Relaxed structures from a DFT study of the aqueous cleavage of the Si-O bond of Si(CH3)(OH)2-OSiH3 (a cluster model of a low-k organosilicate) by HF with acetic acid; 3 further explicit waters, its parts already together

They can include metastable forms and fragments. Learned potentials proposed many of the starting structures.

The reactants' complex (3 C, 1 F, 19 H, 8 O and 2 Si atoms, singlet), relaxed in B3LYP-D4 in a continuum of water:
33
pbc="F F F"
C 2.359 -2.435 -0.518
Si 0.684 -1.703 -0.349
O 0.589 -0.351 -1.3
O 0.296 -1.255 1.196
O -0.476 -2.767 -0.785
Si -2.069 -3.039 -1.101
F 1.925 0.343 2.316
C -3.569 1.583 0.763
C -2.252 0.889 0.602
O -1.41 1.22 -0.239
O -2.065 -0.11 1.437
O 2.886 1.144 -1.503
O 2.426 2.146 0.881
O 0.181 3.453 0.426
H 2.433 -3.376 0.049
H 2.584 -2.648 -1.576
H 3.122 -1.738 -0.137
H -0.103 0.289 -1.008
H 0.939 -0.638 1.668
H -2.76 -3.454 0.143
H -2.702 -1.806 -1.629
H -2.163 -4.122 -2.107
H -1.15 -0.532 1.338
H -4.381 0.855 0.607
H -3.66 2.408 0.048
H -3.66 1.959 1.794
H -0.44 2.769 0.101
H 3.643 0.541 -1.548
H 2.087 0.563 -1.541
H 2.679 1.766 -0.02
H 2.182 1.28 1.574
H 0.262 4.09 -0.301
H 1.583 2.675 0.721

The products' complex (3 C, 1 F, 19 H, 8 O and 2 Si atoms, singlet), relaxed in B3LYP-D4 in a continuum of water:
33
pbc="F F F"
C 2.784 -3.272 0.589
Si 2.419 -1.481 0.444
O 1.632 -1.19 -0.965
O 1.603 -0.963 1.748
O -0.997 -1.821 -1.055
Si -1.778 -1.835 0.411
F 3.808 -0.632 0.362
C -2.572 2.811 1.102
C -1.836 2.214 -0.058
O -0.602 2.124 -0.089
O -2.601 1.764 -1.022
O 1.114 1.193 -1.97
O -1.426 0.302 -2.802
O 0.922 1.58 2.121
H 3.331 -3.487 1.52
H 1.844 -3.848 0.601
H 3.39 -3.618 -0.262
H -0.017 -1.666 -1.045
H 1.352 -0.003 1.865
H -3.202 -2.103 0.109
H -1.234 -2.904 1.285
H -1.65 -0.533 1.108
H -2.084 1.244 -1.741
H -3.476 3.336 0.765
H -1.916 3.48 1.671
H -2.887 1.982 1.759
H 1.696 2.163 2.119
H 1.528 -0.262 -1.329
H 0.525 1.624 -1.302
H -1.353 -0.53 -2.279
H -0.503 0.624 -2.846
H 0.371 1.879 1.359
H 1.815 1.829 -2.174

An intermediate (3 C, 1 F, 19 H, 8 O and 2 Si atoms, singlet), relaxed in B3LYP-D4 in a continuum of water:
33
pbc="F F F"
C -1.495 -0.336 1.741
Si 0.32 0.109 1.732
O 1.131 0.622 3.109
O 1.093 0.269 0.226
O 0.947 -1.517 1.921
Si 2.281 -2.092 2.679
F -0.188 1.909 1.515
C -1.985 2.968 -2.713
C -1.139 2.502 -1.568
O -0.117 1.823 -1.708
O -1.572 2.875 -0.383
O 1.317 -1.617 -1.419
O -0.021 -3.249 0.064
O 0.079 -0.404 -3.331
H -1.962 -0.035 0.789
H -1.668 -1.412 1.887
H -2.018 0.213 2.541
H 1.04 1.57 3.281
H 0.751 0.993 -0.345
H 2.491 -3.488 2.216
H 2.121 -2.116 4.156
H 3.499 -1.305 2.351
H -0.984 -3.183 -0.02
H -3.012 2.595 -2.583
H -1.572 2.617 -3.666
H -2.032 4.068 -2.703
H 0.217 -2.675 0.839
H 0 0.483 -2.908
H 1.294 -0.847 -0.708
H 0.743 -2.345 -0.995
H -0.998 2.497 0.36
H 0.611 -0.265 -4.131
H 0.829 -1.23 -2.23

An intermediate (3 C, 1 F, 19 H, 8 O and 2 Si atoms, singlet), relaxed in B3LYP-D4 in a continuum of water:
33
pbc="F F F"
C 2.741 0.761 1.955
Si 1.123 0.783 1.045
O 1.05 0.548 -0.607
O 1.178 -1.307 1.262
O -0.315 0.601 1.846
Si -1.585 1.559 2.26
F 0.972 2.46 0.873
C -3.355 1.778 -2.216
C -2.214 1.02 -1.604
O -1.034 1.563 -1.836
O -2.366 0.002 -0.931
O -0.901 -2.199 -0.255
O 1.248 -1.889 -1.893
O 3.229 -2.462 -0.1
H 3.19 1.763 2.002
H 2.586 0.4 2.985
H 3.457 0.077 1.474
H 1.198 -0.339 -1.01
H 1.966 -1.758 0.862
H -2.073 2.359 1.112
H -1.204 2.481 3.36
H -2.674 0.671 2.732
H 0.389 -1.722 0.833
H -4.278 1.188 -2.171
H -3.491 2.714 -1.65
H -3.12 2.051 -3.255
H -0.275 1.1 -1.355
H -1.535 -2.908 -0.074
H -1.433 -1.397 -0.476
H 0.407 -2.194 -1.478
H 1.101 -1.887 -2.85
H 3.359 -3.41 0.058
H 2.657 -2.408 -0.899

An intermediate (3 C, 1 F, 19 H, 8 O and 2 Si atoms, singlet), relaxed in B3LYP-D4 in a continuum of water:
33
pbc="F F F"
C -1.763 2.243 1.552
Si -0.37 2.181 0.323
O 1.027 3.041 0.613
O -0.282 0.894 -0.731
O 0.564 0.861 1.619
Si 2.147 0.905 2.166
F -0.992 3.267 -0.817
C 2.254 -3.162 -1.061
C 1.151 -2.173 -0.827
O 0 -2.507 -0.518
O 1.512 -0.921 -0.973
O -1.616 0.687 -3.042
O -0.82 -1.314 1.86
O -2.33 -1.677 -1.876
H -2.584 2.886 1.202
H -2.166 1.234 1.734
H -1.403 2.63 2.518
H 1.124 3.852 0.092
H -0.765 0.973 -1.597
H 3.1 0.997 1.041
H 2.357 -0.372 2.889
H 2.327 2.039 3.097
H -0.673 -1.754 0.994
H 1.897 -4.186 -0.903
H 3.09 -2.941 -0.379
H 2.631 -3.047 -2.089
H 0.029 0.007 1.748
H -2.393 1.261 -3.129
H -1.967 -0.183 -2.727
H -1.763 -1.086 1.876
H 0.751 -0.253 -0.826
H -1.519 -1.948 -1.395
H -2.554 -2.435 -2.437
